Relaxed structures: amorphous SiO2/HfO2 with an oxide layer of 75% Lu and 25% Ce

Each slab has the added oxide between SiO2 below and HfO2 above. Learned potentials melted, quenched and relaxed it. DFT then relaxed only its middle, for up to 12 steps.

A slab (Ce2Hf24Lu6O109Si24), relaxed in r2SCAN:
165
Lattice="10.5 0 0 0 10.5 0 0 0 29" pbc="T T F"
O 6.755 5.609 5.274
O 3.919 6.022 5.264
O 9.316 6.219 5.282
O 10.026 8.776 5.281
O 8.464 3.611 5.449
O 1.366 6.71 5.447
O 8.96 0.891 5.663
Si 8.218 5.173 5.848
Si 10.4 7.28 5.848
Si 5.292 5.45 5.948
O 2.693 2.35 5.961
O 5.055 3.831 6.015
O 0.951 0.298 6.128
Si 9.948 10.167 6.131
Si 2.692 6.386 6.299
Si 8.991 2.382 6.367
Si 4.161 2.634 6.633
O 0.071 2.704 6.64
O 4.995 1.237 6.656
Si 1.38 1.749 6.727
O 3.12 7.67 7.193
O 5.401 6.365 7.315
O 5.299 9.043 7.267
O 2.547 5.173 7.392
O 8.339 5.241 7.467
O 10.437 7.407 7.479
O 9.418 9.768 7.629
O 8.08 2.36 7.721
Si 5.199 0.071 7.782
Si 4.609 7.704 7.85
O 3.86 3.095 8.155
O 1.715 1.569 8.29
O 6.625 0.3 8.489
Si 9.597 8.398 8.479
Si 3.162 4.442 8.719
O 8.208 7.57 8.748
O 3.906 0.121 8.76
Si 8.342 5.941 8.907
Si 7.537 1.531 8.982
Si 2.522 0.589 9.397
O 4.877 7.598 9.426
O 4.295 5.112 9.634
O 9.734 5.493 9.626
O 1.78 4.352 9.655
O 6.937 5.639 9.678
O 1.853 9.646 9.677
O 8.702 0.847 9.883
O 6.718 2.598 9.884
O 10.121 8.63 9.969
Si 5.432 6.192 10.073
O 1.479 6.895 10.209
Si 0.738 5.452 10.277
Si 1.132 8.479 10.549
O 2.82 1.282 10.864
Si 8.617 0.556 11.475
Si 6.613 2.768 11.503
O 5.46 6.46 11.638
O 0.346 4.929 11.81
O 5.07 2.412 11.864
O 7.932 9.636 11.89
O 10.091 0.707 12.121
O 7.747 1.776 12.103
O 7.024 4.184 12.104
O 1.247 8.691 12.104
Si 3.555 1.999 12.174
O 2.511 3.125 12.606
Lu 0.515 2.585 12.71
Hf 6.804 5.943 12.956
Si 10.376 5.417 13.338
Si 7.377 9.435 13.44
O 8.888 6.095 13.506
O 3.698 1.116 13.616
Lu 0.325 9.641 13.642
O 6.571 8.005 13.676
O 6.477 0.175 13.812
O 10.099 3.938 14.041
O 1.051 6.172 14.087
O 1.11 1.099 14.218
O 8.793 9.285 14.284
O 5.697 5.435 14.42
Si 2.582 1.19 14.869
Lu 5.356 0.768 15.428
O 3.714 6.663 15.435
Hf 5.545 7.5 15.513
O 0.9 8.621 15.463
O 2.826 2.545 15.729
Lu 4.311 4.338 15.731
Lu 8.882 4.744 15.791
O 3.035 10.442 15.796
O 5.92 2.784 15.944
Hf 1.742 6.6 15.997
O 7.267 6.574 16.035
Lu 9.056 8.062 16.061
O 6.143 9.374 16.106
O 10.12 6.277 16.489
O 2.291 4.801 16.812
O 10.171 3.609 17.07
Hf 1.555 9.614 17.24
O 0.951 1.054 17.414
O 7.732 0.943 17.497
Hf 1.499 2.973 17.485
O 7.692 4.494 17.575
O 2.345 7.782 17.59
O 10.097 9.094 17.599
O 5.238 0.951 17.74
O 5.147 4.711 17.669
O 5.174 7.653 17.657
Hf 6.66 2.682 17.943
O 7.816 8.083 17.891
Hf 6.69 9.796 18.134
Hf 6.734 6.255 18.161
O 3.065 2.772 18.845
O 2.964 9.892 18.839
Ce 9.572 0.954 19.037
Ce 9.538 4.602 19.149
Hf 3.811 7.879 19.162
Hf 4.064 0.99 19.329
O 8.255 2.718 19.3
Hf 9.431 8.106 19.345
Hf 4.043 4.582 19.36
O 0.481 2.881 19.538
O 2.938 6.149 19.495
O 8.169 6.318 19.525
O 8.168 9.836 19.581
O 5.505 2.78 19.684
O 0.188 6.443 19.702
O 5.394 9.753 19.716
O 5.468 6.233 19.774
O 0.324 9.715 19.814
O 4.363 1.04 21.396
O 9.613 1.045 21.394
O 4.367 4.541 21.397
O 9.616 4.546 21.396
O 4.369 8.046 21.399
O 9.62 8.038 21.397
O 1.638 1.04 21.59
O 6.888 1.041 21.593
O 1.642 4.541 21.592
O 6.892 4.542 21.591
O 1.647 8.04 21.591
O 6.894 8.039 21.593
Hf 0.524 2.791 21.878
Hf 5.773 2.792 21.88
Hf 0.526 6.291 21.881
Hf 5.777 6.29 21.881
Hf 0.527 9.789 21.877
Hf 5.775 9.789 21.881
Hf 3.109 1.039 22.979
Hf 8.358 1.041 22.978
Hf 3.109 4.538 22.981
Hf 8.361 4.541 22.98
Hf 3.113 8.039 22.982
Hf 8.363 8.039 22.981
O 4.401 2.79 23.349
O 9.651 2.793 23.346
O 9.653 9.793 23.345
O 1.96 2.788 23.407
O 7.211 2.792 23.408
O 1.963 6.291 23.41
O 4.404 6.288 23.35
O 7.214 6.29 23.41
O 9.655 6.29 23.352
O 1.962 9.788 23.406
O 4.404 9.791 23.354
O 7.213 9.789 23.407

A slab (Ce2Hf24Lu6O109Si24), relaxed in r2SCAN:
165
Lattice="10.5 0 0 0 10.5 0 0 0 29" pbc="T T F"
O 10.116 6.56 5.248
O 10.09 9.16 5.179
O 9.346 1.275 5.263
O 9.196 4.045 5.394
O 2.081 8.043 5.488
Si 0.441 7.893 5.76
O 7.469 5.895 5.929
Si 9.087 5.543 6.04
Si 9.2 10.285 5.955
O 4.703 9.292 6.078
O 7.614 9.796 6.051
O 5.853 1.203 6.245
Si 9.341 2.633 6.183
O 4.55 5.86 6.235
Si 3.198 8.731 6.56
Si 6.062 10.117 6.59
O 5.995 3.833 6.706
Si 6.083 5.442 6.702
O 0.166 2.857 7.086
Si 6.465 2.39 7.188
O 8.076 2.392 7.163
O 2.293 9.936 7.154
Si 3.392 6.002 7.436
O 0.282 7.858 7.401
O 10.027 10.475 7.36
O 1.754 5.787 7.503
O 9.614 5.577 7.616
O 3.493 7.612 7.713
O 6.267 6.156 8.145
Si 1.002 10.329 8.054
Si 0.398 6.431 8.212
O 6.15 9.936 8.206
O 3.85 4.76 8.406
O 1.461 1.271 8.635
Si 0.568 2.601 8.628
O 6.029 2.026 8.706
O 1.542 3.75 9.279
O 0.925 9.381 9.347
Si 6.139 0.53 9.402
O 7.728 7.906 9.4
Si 6.407 6.9 9.599
O 9.867 2.357 9.703
Si 2.958 4.402 9.708
O 0.161 6.463 9.765
O 5.096 7.663 10.127
O 7.42 10.405 10.302
O 4.944 0.605 10.478
O 2.594 5.827 10.51
O 3.926 3.518 10.627
Si 8.13 8.91 10.58
O 6.878 6.039 10.953
Si 1.162 6.455 11.007
Si 0.936 9.565 10.956
O 9.649 8.914 11.169
O 2.673 9.941 11.236
Si 9.938 1.865 11.293
O 0.415 0.548 11.391
O 1.495 7.974 11.417
Si 3.91 0.352 11.72
Lu 3.852 7.968 11.832
O 8.507 1.662 11.955
O 7.311 8.445 11.972
O 0.257 3.035 12.062
Si 3.814 3.292 12.234
O 0.503 5.668 12.226
O 3.475 1.71 12.439
Si 6.801 6.818 12.401
Lu 7.086 0.329 12.701
O 2.554 4.167 12.69
O 4.764 9.915 12.746
Si 0.951 4.205 12.869
O 5.32 6.895 13.041
O 5.075 3.697 13.099
O 7.902 6.498 13.51
Lu 9.398 8.262 13.504
O 0.824 9.025 13.762
O 3.015 7.516 13.85
O 8.485 10.075 14.034
O 6.263 1.456 14.308
O 0.675 4.268 14.405
Si 1.998 8.522 14.697
Hf 5.513 3.232 15.035
O 9.83 7.011 15.146
Hf 4.31 6.421 15.151
O 5.928 5.223 15.336
Lu 4.649 0.213 15.416
O 2.872 9.691 15.378
Hf 0.737 5.714 15.742
O 2.947 5.152 15.766
Lu 7.995 6.031 15.791
O 6.364 9.564 15.759
Ce 8.149 0.805 15.887
O 4.029 2.31 15.928
O 1.707 7.589 16.03
O 9.532 4.695 16.217
O 9.573 2.012 16.497
O 6.785 2.757 16.539
O 4.68 7.559 16.687
O 7.752 7.404 17.413
Hf 6.296 8.738 17.625
Lu 2.732 8.779 17.599
Ce 2.759 3.466 17.663
O 0.988 5.066 17.713
O 4.549 10.092 17.673
O 1.167 10.12 17.763
O 7.769 10.224 17.782
Hf 9.714 3.613 17.9
O 4.682 4.511 18.014
O 7.885 4.917 17.981
Hf 6.485 3.495 18.422
O 0.816 2.505 18.451
O 8.332 2.504 18.887
O 3.15 1.856 18.955
O 2.725 7.11 19.014
O 5.985 7.267 19.232
Hf 1.119 0.676 19.312
Hf 7.94 6.374 19.334
O 5.995 1.865 19.421
O 9.783 7.208 19.371
Hf 4.514 0.507 19.491
Hf 7.917 0.673 19.511
Hf 4.412 5.977 19.461
Hf 0.899 6.09 19.512
O 9.862 4.66 19.849
O 2.728 4.708 19.903
O 2.771 9.943 19.929
O 6.27 9.86 19.894
O 9.765 10.443 19.906
O 6.272 4.816 19.997
O 0.997 0.673 21.575
O 4.508 0.668 21.579
O 8.008 0.673 21.577
O 0.992 5.921 21.572
O 4.507 5.918 21.574
O 7.996 5.923 21.575
O 0.997 3.397 21.765
O 4.5 3.392 21.763
O 7.997 3.397 21.767
O 1.002 8.648 21.761
O 4.505 8.645 21.767
O 8.003 8.646 21.772
Hf 2.748 4.511 22.053
Hf 6.249 4.515 22.058
Hf 9.746 4.516 22.056
Hf 2.753 9.764 22.058
Hf 6.256 9.763 22.061
Hf 9.753 9.768 22.059
Hf 0.998 1.931 23.157
Hf 4.501 1.93 23.158
Hf 8 1.93 23.158
Hf 0.999 7.181 23.152
Hf 4.502 7.178 23.155
Hf 8.002 7.178 23.159
O 2.75 0.639 23.526
O 6.257 0.64 23.53
O 9.753 0.639 23.532
O 2.749 5.888 23.517
O 6.251 5.888 23.531
O 9.747 5.889 23.527
O 2.749 3.08 23.583
O 6.246 3.081 23.587
O 9.748 3.082 23.585
O 2.75 8.328 23.583
O 6.25 8.33 23.589
O 9.756 8.331 23.585

A slab (Ce2Hf24Lu6O109Si24), relaxed in r2SCAN:
165
Lattice="10.5 0 0 0 10.5 0 0 0 29" pbc="T T F"
O 8.869 8.301 5.242
O 10.175 5.834 5.363
O 0.759 0.532 5.5
O 0.396 3.266 5.545
O 6.502 7.397 5.489
O 6.655 10.052 5.492
O 6.299 2.237 5.629
O 8.28 4 5.644
O 0.887 8.255 5.804
Si 10.03 7.358 5.93
Si 7.415 8.677 5.887
Si 9.808 4.388 6.038
O 5.803 4.938 6.041
Si 6.811 3.659 6.235
Si 0.844 1.93 6.35
Si 6.358 0.833 6.473
Si 0.954 9.727 6.485
Si 6.037 6.415 6.685
O 2.39 1.992 6.913
O 4.859 0.7 7.189
O 2.43 9.941 7.153
O 4.779 7.23 7.326
O 7.738 0.859 7.372
O 10.222 1.77 7.55
O 9.678 7.114 7.493
O 7.6 8.695 7.529
O 10.159 9.803 7.507
Si 3.263 0.778 7.624
O 9.866 4.404 7.653
O 6.827 3.411 7.832
O 7.197 6.24 7.843
Si 9.21 0.554 8.019
Si 8.287 7.394 8.261
O 2.878 5.903 8.394
O 4.265 3.652 8.651
Si 3.914 7.117 8.669
Si 5.827 3.296 9.097
O 3.352 0.888 9.214
Si 10.378 4.672 9.158
O 3.48 8.458 9.448
Si 3.624 4.933 9.48
O 0.6 6.107 9.545
O 9.055 0.22 9.581
O 0.846 3.478 9.655
O 4.645 6.196 9.848
O 5.902 1.887 9.88
O 8.315 7.307 9.877
O 0.928 0.644 10.052
O 9.056 4.762 10.114
O 6.238 4.38 10.221
O 0.223 8.656 10.155
Si 2.452 0.773 10.526
Si 10.253 10.153 10.527
Si 0.647 7.211 10.724
O 2.776 4.585 10.807
Si 8.687 6.114 10.946
Si 1.62 3.451 11.126
Si 3.309 8.491 11.093
Si 6.335 1.48 11.402
O 2.527 2.119 11.39
O 2.8 9.993 11.436
O 7.519 0.475 11.486
O 2.099 7.397 11.45
Si 6.512 4.457 11.808
O 9.972 6.737 11.773
O 7.59 5.653 12.024
O 7.101 2.918 12.084
O 4.534 8.216 12.058
O 10.007 10.337 12.126
O 0.426 3.472 12.215
O 5.116 1.132 12.396
Lu 9.004 1.808 12.541
O 5.288 4.637 12.801
O 2.84 4.018 13.402
Lu 5.326 9.597 13.598
O 7.124 8.237 13.707
Ce 3.735 6.18 13.78
Lu 8.983 9.375 13.852
O 7.735 0.517 13.997
Ce 4.404 2.719 14.097
O 9.703 2.423 14.414
Lu 0.878 3.775 14.375
O 1.492 6.136 14.531
O 4.209 7.89 14.621
O 4.157 0.603 14.817
Si 7.358 7.441 15.124
O 9.028 7.375 15.192
O 6.668 5.997 15.261
O 6.407 2.919 15.533
O 4.293 4.596 15.517
Lu 8.248 1.607 15.722
O 2.39 2.743 15.676
O 9.708 10.072 15.712
Hf 0.296 6.572 15.985
O 10.207 4.718 16.081
O 6.768 8.534 16.178
Lu 3.075 0.792 16.636
Hf 6.31 4.587 16.596
Hf 2.977 4.101 17.171
O 1.675 5.744 17.418
O 8.513 2.869 17.482
O 1.124 0.416 17.599
O 8.051 0.369 17.613
O 0.464 7.936 17.602
Hf 9.934 9.703 17.643
O 7.965 5.426 17.675
O 4.857 10.498 17.702
O 4.732 5.126 17.816
O 3.814 2.433 17.868
Hf 6.578 9.421 17.945
O 1.244 3.259 18.149
Hf 9.859 4.169 18.095
O 8.478 8.458 18.509
O 6.077 7.755 18.883
O 6.333 2.642 19.104
O 3.104 7.827 19.056
Hf 8.068 1.717 19.23
Hf 7.928 6.661 19.243
Hf 1.483 6.807 19.159
Hf 4.81 1.347 19.268
Hf 1.028 1.562 19.29
Hf 4.594 6.46 19.327
O 9.908 5.739 19.53
O 9.93 0.224 19.599
O 9.772 2.825 19.652
O 6.494 0.126 19.756
O 2.853 0.695 19.76
O 2.83 5.347 19.768
O 6.385 5.496 19.881
O 1.134 1.428 21.392
O 4.637 1.423 21.391
O 8.142 1.427 21.395
O 1.137 6.678 21.404
O 4.639 6.673 21.401
O 8.145 6.676 21.4
O 4.637 4.147 21.59
O 8.142 4.15 21.595
O 1.141 4.151 21.6
O 1.141 9.398 21.592
O 4.642 9.396 21.586
O 8.146 9.399 21.589
Hf 2.892 0.013 21.871
Hf 6.393 0.014 21.875
Hf 9.893 0.018 21.878
Hf 2.89 5.265 21.887
Hf 6.39 5.264 21.881
Hf 9.891 5.267 21.888
Hf 1.139 2.675 22.982
Hf 4.638 2.676 22.977
Hf 8.14 2.678 22.982
Hf 1.142 7.932 22.987
Hf 4.643 7.93 22.981
Hf 8.144 7.93 22.982
O 2.887 1.382 23.343
O 6.389 1.383 23.348
O 9.889 1.385 23.352
O 2.891 3.824 23.414
O 6.386 3.824 23.404
O 9.889 3.827 23.414
O 2.892 6.637 23.358
O 6.395 6.634 23.352
O 9.891 6.637 23.362
O 2.895 9.079 23.405
O 6.393 9.076 23.403
O 9.893 9.081 23.41

A slab (Ce2Hf24Lu6O109Si24), relaxed in r2SCAN:
165
Lattice="10.5 0 0 0 10.5 0 0 0 29" pbc="T T F"
O 4.819 0.511 5.152
O 2.461 5.691 5.315
O 5.513 8.206 5.304
O 1.726 8.403 5.419
O 7.354 10.024 5.42
O 10.147 10.12 5.392
O 2.208 0.648 5.48
O 3.628 3.132 5.506
O 5.112 5.533 5.492
O 7.657 6.452 5.457
O 10.402 6.494 5.686
Si 5.764 9.775 5.747
Si 3.611 1.467 5.828
Si 3.704 4.766 5.918
Si 6.106 6.777 5.896
Si 1.202 9.896 5.898
Si 1.471 6.856 5.953
Si 8.765 9.824 6.236
Si 8.962 6.721 6.428
O 8.879 8.307 6.832
O 8.666 0.412 7.426
O 3.866 1.414 7.429
O 5.441 9.821 7.354
O 3.632 4.993 7.539
O 6.324 6.992 7.501
O 1.096 9.805 7.503
O 8.414 3.063 7.574
O 1.766 6.825 7.562
O 8.94 5.704 7.707
Si 5.03 0.634 8.245
Si 7.987 1.631 8.223
O 6.371 1.542 8.296
Si 3.048 6.274 8.384
Si 8.961 4.293 8.504
O 4.09 7.516 8.582
O 0.88 1.431 8.949
O 0.04 3.918 8.864
Si 5.642 7.177 8.947
Si 1.173 10.345 8.982
O 8.867 1.759 9.621
Si 10.364 2.43 9.673
O 5.819 5.742 9.674
O 2.572 10.119 9.726
O 4.886 0.378 9.796
O 2.466 5.783 9.83
O 8.109 4.444 9.875
O 0.15 9.429 9.879
O 6.154 8.294 10.011
Si 6.982 5.257 10.735
Si 3.61 0.366 10.774
O 3.156 1.919 11.026
O 0.219 2.463 11.293
Si 2.37 6.433 11.314
O 7.72 6.654 11.251
Si 0.778 9.131 11.342
O 1.956 8.015 11.373
Si 6.851 8.019 11.466
O 7.724 9.344 11.838
O 1.207 0.077 11.941
O 6.278 4.505 11.94
O 3.812 6.355 11.995
O 3.95 10.067 12.087
Ce 2.435 3.483 12.187
O 1.325 5.592 12.234
O 10.126 8.55 12.324
Si 0.326 1.312 12.522
O 5.912 7.755 12.785
O 9.415 0.617 12.903
Si 8.927 9.551 12.902
Lu 3.769 8.374 13.25
Lu 5.109 5.296 13.501
O 1.201 2.154 13.587
O 3.628 3.615 13.762
O 1.772 8.873 14.096
Ce 0.53 6.937 14.257
O 8.661 8.946 14.343
O 3.39 6.549 14.583
O 6.685 5.892 14.752
Lu 6.839 8.027 14.832
O 9.407 6.035 14.922
O 4.917 8.943 15.071
O 3.412 0.415 15.754
Lu 2.361 2.592 15.761
O 1.482 4.536 16.002
Hf 1.768 9.713 15.955
O 0.841 0.865 16.183
O 1.205 7.614 16.225
Si 4.806 10.152 16.164
O 6.105 0.531 16.29
O 4.087 4.209 16.434
Hf 7.937 5.575 16.365
Hf 2.947 5.914 16.397
O 7.2 7.325 16.854
O 6.553 4.587 17.363
Si 5.106 3.999 17.721
O 4.377 6.606 17.704
O 4.621 9.485 17.685
O 9.388 5.77 17.82
O 4.838 2.418 18.016
O 2.151 2.451 17.98
O 2.022 9.58 17.994
O 7.499 2.23 18.121
O 10.03 2.497 18.123
O 9.963 9.634 18.07
O 1.917 6.043 18.227
Lu 0.682 4.235 18.347
Hf 0.58 0.848 18.413
Hf 6.191 0.871 18.4
Lu 0.538 7.772 18.404
Hf 5.905 7.878 18.412
O 7.12 9.504 18.423
O 4.447 4.454 19.174
Hf 3.364 2.502 19.618
Hf 3.299 9.587 19.646
Hf 8.614 2.569 19.694
Hf 3.314 6.162 19.675
Hf 8.677 9.588 19.696
O 4.505 0.707 19.76
Hf 8.537 5.832 19.785
O 9.547 7.703 19.875
O 4.457 7.921 19.886
O 1.967 0.803 20.049
O 9.778 0.783 19.984
O 9.835 4.308 19.991
O 7.011 7.329 19.967
O 2.12 4.207 20.12
O 1.943 7.827 20.106
O 7.255 0.779 20.211
O 7.282 4.253 20.168
O 3.127 2.492 21.784
O 8.38 2.493 21.802
O 3.122 5.991 21.784
O 8.375 5.996 21.802
O 3.128 9.505 21.785
O 8.383 9.502 21.802
O 0.597 2.493 21.989
O 5.854 2.495 21.994
O 0.595 5.992 21.985
O 5.849 5.997 21.988
O 0.6 9.494 21.99
O 5.855 9.498 21.994
Hf 1.715 0.745 22.271
Hf 6.969 0.746 22.288
Hf 1.711 4.243 22.268
Hf 6.965 4.245 22.284
Hf 1.709 7.743 22.267
Hf 6.964 7.746 22.285
Hf 4.374 2.494 23.375
Hf 9.631 2.49 23.385
Hf 4.373 5.994 23.372
Hf 9.629 5.991 23.384
Hf 4.377 9.498 23.373
Hf 9.634 9.493 23.385
O 3.083 0.749 23.746
O 3.08 4.246 23.741
O 3.08 7.747 23.736
O 0.281 0.742 23.805
O 5.524 0.745 23.807
O 8.338 0.745 23.764
O 0.277 4.242 23.803
O 5.52 4.247 23.802
O 8.334 4.244 23.758
O 0.277 7.739 23.8
O 5.519 7.745 23.804
O 8.334 7.745 23.758

A slab (Ce2Hf24Lu6O109Si24), relaxed in r2SCAN:
165
Lattice="10.5 0 0 0 10.5 0 0 0 29" pbc="T T F"
O 3.666 2.724 5.35
O 3.032 5.545 5.273
O 1.016 7.548 5.307
O 10.329 9.98 5.498
O 8.821 7.913 5.574
O 4.324 0.111 5.734
O 6.169 8.656 5.698
O 1.853 0.997 5.881
O 6.963 6.157 5.938
O 3.54 8.05 5.936
O 9.912 2.078 5.994
Si 3.625 4.202 6.039
Si 2.386 6.914 5.955
Si 10.304 8.427 5.976
Si 3.38 1.358 6.201
Si 7.364 7.682 6.242
Si 0.332 0.782 6.317
Si 4.714 9.126 6.279
O 7.902 3.769 6.426
O 5.187 4.408 6.407
O 10.488 4.592 6.718
Si 6.7 4.818 6.784
Si 9.413 3.357 6.862
O 2.556 3.998 7.263
O 1.871 6.428 7.439
O 10.494 8.426 7.606
Si 1.29 4.928 7.674
O 3.558 1.579 7.808
O 7.48 7.823 7.841
O 0.295 0.471 7.92
O 4.841 9.188 7.88
O 9.469 2.91 8.422
O 6.757 5.049 8.395
O 4.735 6.563 8.636
Si 10.331 9.633 8.696
O 4.723 3.605 9.022
O 8.7 9.767 8.966
Si 4.892 8.161 9.123
O 0.84 4.537 9.2
Si 5.342 5.145 9.228
Si 3.999 2.168 9.259
Si 7.791 8.463 9.276
Si 10.226 3.448 9.737
O 6.3 8.509 9.924
O 0.653 9.223 9.95
O 3.694 8.564 10.037
O 4.887 1.177 10.248
O 2.726 2.414 10.221
O 8.661 7.614 10.409
O 0.299 2.182 10.598
O 9.23 4.143 10.811
O 5.303 5.546 10.841
Lu 2.149 8.846 11.237
Si 1.702 1.79 11.291
O 9.073 9.992 11.601
O 6.91 1.927 11.73
Si 9.239 8.417 11.695
Si 5.428 1.39 11.775
O 1.938 0.336 11.881
Si 4.314 5.926 12.08
O 0.272 7.995 12.233
O 3.328 4.662 12.276
O 3.312 7.207 12.291
Si 9.161 4.013 12.42
O 4.438 2.316 12.662
O 5.565 0.032 12.843
O 1.843 2.65 12.773
Lu 8.143 0.739 12.861
O 9.365 2.495 13.025
O 7.843 4.65 13.032
O 10.47 4.853 13.006
O 8.445 8.023 13.104
Si 3.309 3.332 13.161
O 5.181 6.131 13.464
Lu 7.259 6.407 13.785
Ce 0.2 8.439 14.315
O 9.86 0.011 14.428
Lu 0.403 1.98 14.419
Si 0.276 5.308 14.521
Lu 3.482 7.242 14.477
Si 5.572 10.267 14.473
O 1.508 6.364 14.616
O 3.367 3.646 14.743
O 7.133 0.14 14.902
O 5.292 8.7 14.896
O 2.316 9.107 14.861
O 9.549 6.341 14.977
O 4.553 0.676 15.344
O 0.313 3.96 15.425
O 1.913 1.513 15.916
O 7.001 6.587 15.93
O 9.48 1.816 16.184
Hf 8.676 10.475 16.213
O 9.76 8.714 16.314
Hf 2.938 10.409 16.296
O 3.699 7.171 16.687
Hf 8.775 6.967 16.781
Ce 3.303 3.139 16.875
Hf 5.667 7.801 16.925
O 7.466 8.781 17.266
Hf 10.14 3.235 17.436
O 9.256 5.16 17.429
O 4.661 4.413 17.621
O 4.493 9.412 17.681
O 1.573 9.601 17.671
O 1.522 4.087 17.807
O 8.489 0.316 18.237
O 3.149 1.126 18.303
O 1.055 6.882 18.287
Hf 2.685 7.955 18.286
O 8.418 3.225 18.528
O 5.874 6.794 18.604
O 0.305 1.829 18.79
O 8.645 7.098 18.896
O 5.822 1.672 19.025
Hf 8.295 9.044 19.2
Hf 4.709 0.159 19.318
Hf 1.259 0.265 19.324
Hf 8.378 5.115 19.338
Hf 1.529 5.313 19.422
Hf 4.831 5.29 19.413
O 3.238 6.613 19.614
Lu 7.744 1.692 19.668
O 2.975 9.495 19.932
O 10.152 9.545 19.934
O 6.54 9.593 19.948
O 3.139 4.141 19.974
O 6.593 4.367 19.994
O 10.176 4.53 19.969
O 1.329 0.304 21.58
O 4.836 0.305 21.575
O 8.339 0.3 21.584
O 8.331 5.55 21.58
O 1.325 5.551 21.58
O 4.835 5.551 21.576
O 1.329 3.026 21.769
O 4.832 3.029 21.769
O 8.33 3.022 21.769
O 1.334 8.279 21.771
O 4.838 8.281 21.76
O 8.34 8.275 21.771
Hf 3.08 4.147 22.062
Hf 6.584 4.147 22.063
Hf 10.079 4.145 22.062
Hf 3.087 9.398 22.058
Hf 6.59 9.398 22.058
Hf 10.086 9.399 22.069
Hf 1.332 1.562 23.161
Hf 4.834 1.563 23.158
Hf 8.332 1.562 23.165
Hf 1.33 6.812 23.16
Hf 4.833 6.815 23.153
Hf 8.333 6.811 23.162
O 3.088 0.274 23.526
O 6.584 0.275 23.527
O 10.087 0.273 23.541
O 3.081 5.526 23.526
O 6.584 5.525 23.532
O 10.081 5.521 23.532
O 3.081 2.715 23.589
O 6.581 2.716 23.593
O 10.08 2.714 23.589
O 3.087 7.965 23.583
O 6.582 7.966 23.584
O 10.084 7.963 23.596
